Relaxed structures from a DFT study of Ti(cyclo[CCHCHCHCH])(N(CH3)2)3 adsorbed on N/Ti-terminated TiN(100)

They can include metastable forms and reference structures, such as a clean host or a free molecule. Learned potentials proposed many of the starting structures, and made any amorphous part.

A slab (C11H22N63Ti61), relaxed in rev-vdW-DF2 with the first 60 atoms held:
157
Lattice="12.3329 0 0 -5.8037 10.882 0 0 0 25" pbc="T T F"
N 0.01 0 6
Ti 7.627 0.363 6
N 2.912 0.726 6
Ti 10.529 1.088 6
N 5.814 1.451 6
Ti 1.098 1.814 6
N 8.716 2.176 6
Ti 4 2.539 6
N -0.715 2.902 6
Ti 6.902 3.265 6
N 2.186 3.627 6
Ti 9.804 3.99 6
N 5.088 4.353 6
Ti 0.373 4.715 6
N 7.99 5.078 6
Ti 3.275 5.441 6
N -1.441 5.804 6
Ti 6.177 6.167 6
N 1.461 6.529 6
Ti -3.255 6.892 6
N 4.363 7.255 6
Ti -0.353 7.617 6
N 7.265 7.98 6
Ti 2.549 8.343 6
N -2.166 8.706 6
Ti 5.451 9.068 6
N 0.736 9.431 6
Ti -3.98 9.794 6
N 3.637 10.156 6
Ti -1.078 10.519 6
Ti 0.01 0 8.115
N 7.627 0.363 8.115
Ti 2.912 0.726 8.115
N 10.529 1.088 8.115
Ti 5.814 1.451 8.115
N 1.098 1.814 8.115
Ti 8.716 2.176 8.115
N 4 2.539 8.115
Ti -0.715 2.902 8.115
N 6.902 3.265 8.115
Ti 2.186 3.627 8.115
N 9.804 3.99 8.115
Ti 5.088 4.353 8.115
N 0.373 4.715 8.115
Ti 7.99 5.078 8.115
N 3.275 5.441 8.115
Ti -1.441 5.804 8.115
N 6.177 6.167 8.115
Ti 1.461 6.529 8.115
N -3.255 6.892 8.115
Ti 4.363 7.255 8.115
N -0.353 7.617 8.115
Ti 7.265 7.98 8.115
N 2.549 8.343 8.115
Ti -2.166 8.706 8.115
N 5.451 9.068 8.115
Ti 0.736 9.431 8.115
N -3.98 9.794 8.115
Ti 3.637 10.156 8.115
N -1.078 10.519 8.115
Ti 7.619 0.35 10.202
N 2.916 0.724 10.248
Ti 10.521 1.087 10.224
Ti 1.094 1.81 10.221
N 8.715 2.176 10.244
Ti 4.008 2.536 10.228
N -0.715 2.907 10.242
Ti 6.904 3.256 10.224
N 2.187 3.627 10.244
Ti 9.805 3.992 10.219
N 5.084 4.353 10.249
Ti 0.383 4.742 10.225
N 7.994 5.081 10.242
Ti 3.255 5.455 10.236
Ti 6.175 6.161 10.221
Ti -3.237 6.914 10.224
N 4.359 7.258 10.247
N 7.264 7.981 10.244
Ti 2.523 8.333 10.242
Ti 5.444 9.074 10.228
N 0.735 9.43 10.236
Ti -3.958 9.783 10.236
Ti -1.075 10.492 10.242
N -5.792 10.879 10.249
N 5.809 1.445 10.254
N -1.434 5.816 10.253
N 1.457 6.535 10.264
Ti -0.338 7.642 10.327
N -2.16 8.704 10.265
N 3.634 10.151 10.254
N 7.652 0.406 12.213
Ti 2.908 0.73 12.237
Ti -0.72 2.892 12.229
Ti 2.187 3.622 12.233
Ti 5.087 4.347 12.24
Ti 7.983 5.071 12.229
Ti -1.455 5.781 12.243
Ti 4.369 7.255 12.238
Ti 7.259 7.979 12.232
Ti -5.799 10.878 12.24
Ti 5.84 1.453 12.295
Ti 8.715 2.177 12.257
N 0.369 4.701 12.335
N -3.267 6.882 12.333
N 2.571 8.335 12.342
Ti 0.768 9.486 12.336
Ti 3.627 10.181 12.292
N -1.098 10.533 12.34
N 10.539 1.094 12.378
N 1.094 1.814 12.394
N 4 2.536 12.402
N 6.902 3.277 12.377
N 9.807 3.997 12.408
N 3.282 5.429 12.39
N 6.178 6.164 12.394
Ti 1.456 6.529 12.419
Ti -2.164 8.7 12.422
N 5.448 9.067 12.402
N -3.994 9.795 12.392
N -0.344 7.631 12.501
N 1.275 6.474 14.639
N -2.117 8.483 14.641
C 1.057 9.978 14.579
C 6.315 0.432 14.761
H 5.255 0.68 14.82
Ti -0.013 8.169 14.775
H 3.228 9.373 14.841
C 2.484 10.169 14.773
H 1.268 4.351 14.88
H -0.34 5.097 14.882
H -2.473 6.389 14.865
H -3.936 7.387 14.889
H 3.102 7.529 14.857
H -2.131 10.59 14.891
C 8.569 0.635 15.067
C 7.344 1.346 15.061
C 0.703 5.25 15.207
H 3.206 5.784 15.192
C -2.872 7.361 15.204
H -3.684 9.793 15.225
H 9.551 1.044 15.305
H 7.21 2.402 15.294
C 2.568 6.682 15.307
C -2.586 9.694 15.33
H 0.733 5.268 16.31
H -2.856 7.382 16.308
H 2.441 6.89 16.386
H -2.334 9.672 16.407
N 0.073 8.313 16.727
H -0.97 6.469 16.966
H 1.101 10.139 17.021
C -0.511 7.272 17.559
C 0.648 9.326 17.596
H 0.251 6.804 18.218
H -1.297 7.681 18.228
H 1.426 8.887 18.256
H -0.124 9.758 18.268

A slab (C11H22N63Ti61), relaxed in rev-vdW-DF2 with the first 60 atoms held:
157
Lattice="12.3329 0 0 -5.8037 10.882 0 0 0 25" pbc="T T F"
N 0.01 0 6
Ti 7.627 0.363 6
N 2.912 0.726 6
Ti 10.529 1.088 6
N 5.814 1.451 6
Ti 1.098 1.814 6
N 8.716 2.176 6
Ti 4 2.539 6
N -0.715 2.902 6
Ti 6.902 3.265 6
N 2.186 3.627 6
Ti 9.804 3.99 6
N 5.088 4.353 6
Ti 0.373 4.715 6
N 7.99 5.078 6
Ti 3.275 5.441 6
N -1.441 5.804 6
Ti 6.177 6.167 6
N 1.461 6.529 6
Ti -3.255 6.892 6
N 4.363 7.255 6
Ti -0.353 7.617 6
N 7.265 7.98 6
Ti 2.549 8.343 6
N -2.166 8.706 6
Ti 5.451 9.068 6
N 0.736 9.431 6
Ti -3.98 9.794 6
N 3.637 10.156 6
Ti -1.078 10.519 6
Ti 0.01 0 8.115
N 7.627 0.363 8.115
Ti 2.912 0.726 8.115
N 10.529 1.088 8.115
Ti 5.814 1.451 8.115
N 1.098 1.814 8.115
Ti 8.716 2.176 8.115
N 4 2.539 8.115
Ti -0.715 2.902 8.115
N 6.902 3.265 8.115
Ti 2.186 3.627 8.115
N 9.804 3.99 8.115
Ti 5.088 4.353 8.115
N 0.373 4.715 8.115
Ti 7.99 5.078 8.115
N 3.275 5.441 8.115
Ti -1.441 5.804 8.115
N 6.177 6.167 8.115
Ti 1.461 6.529 8.115
N -3.255 6.892 8.115
Ti 4.363 7.255 8.115
N -0.353 7.617 8.115
Ti 7.265 7.98 8.115
N 2.549 8.343 8.115
Ti -2.166 8.706 8.115
N 5.451 9.068 8.115
Ti 0.736 9.431 8.115
N -3.98 9.794 8.115
Ti 3.637 10.156 8.115
N -1.078 10.519 8.115
N 0.014 0.007 10.243
Ti 7.624 0.35 10.221
N 2.908 0.726 10.245
Ti 10.542 1.114 10.23
N 5.81 1.45 10.244
N 8.716 2.178 10.238
Ti 3.979 2.548 10.229
Ti 6.904 3.263 10.214
Ti 9.835 3.993 10.232
N 5.087 4.355 10.241
N 7.998 5.08 10.244
Ti 3.247 5.427 10.235
Ti 6.177 6.173 10.215
Ti -3.238 6.896 10.233
N 4.355 7.252 10.244
Ti -0.348 7.607 10.192
N 7.268 7.982 10.246
Ti 2.529 8.331 10.229
N -2.165 8.707 10.25
Ti 5.449 9.07 10.215
N 0.735 9.428 10.249
Ti -3.976 9.792 10.23
N 3.637 10.157 10.246
Ti -1.071 10.505 10.228
Ti 1.089 1.852 10.253
N -0.716 2.906 10.259
N 2.186 3.629 10.259
N -1.429 5.8 10.274
N 1.453 6.516 10.271
Ti 0.378 4.693 10.375
Ti 2.917 0.709 12.233
Ti 5.819 1.447 12.23
Ti 8.692 2.175 12.227
Ti 5.112 4.361 12.227
Ti 7.989 5.08 12.227
Ti 4.368 7.257 12.227
N -0.357 7.63 12.2
Ti 7.271 7.982 12.237
Ti 3.624 10.153 12.23
Ti -5.795 10.869 12.231
N 10.506 1.067 12.347
Ti -1.439 5.848 12.341
Ti 1.436 6.566 12.341
Ti -2.148 8.701 12.29
Ti 0.719 9.423 12.295
N 7.625 0.361 12.396
N 1.104 1.783 12.382
N 4.029 2.533 12.352
Ti -0.757 2.889 12.398
N 6.903 3.268 12.39
Ti 2.234 3.631 12.398
N 9.78 3.999 12.356
N 3.293 5.46 12.358
N 6.177 6.171 12.391
N -3.272 6.894 12.365
N 2.566 8.351 12.359
N 5.45 9.07 12.39
N -3.979 9.793 12.403
N -1.08 10.536 12.368
N 0.384 4.674 12.518
N -0.946 2.823 14.633
N 2.415 3.657 14.625
C -0.062 6.389 14.738
H 10.803 0.798 14.815
H 0.235 1.059 14.793
H 2.095 1.559 14.8
H 3.805 2.072 14.813
Ti 0.458 4.341 14.773
C -1.359 7.002 14.805
C 0.871 7.48 14.767
C 0.168 8.716 14.842
H 9.271 2.683 14.898
H 9.92 4.338 14.93
H 4.389 4.414 14.917
H 3.108 5.649 14.906
H -2.309 6.48 14.933
H 1.953 7.395 14.891
C -1.222 8.416 14.867
H -2.021 9.132 15.077
H 0.609 9.694 15.057
C -0.719 1.47 15.155
C 2.786 2.338 15.155
C 10.135 3.303 15.228
C 3.338 4.625 15.224
H -0.715 1.447 16.258
H 2.798 2.323 16.258
H 10.179 3.253 16.331
H 3.298 4.577 16.328
N 0.436 4.484 16.746
H 0.888 2.419 17.012
H 0.004 6.535 17.061
C 0.687 3.326 17.592
C 0.197 5.619 17.625
H -0.178 3.115 18.255
H 1.558 3.495 18.26
H -0.671 5.426 18.29
H 1.069 5.792 18.291
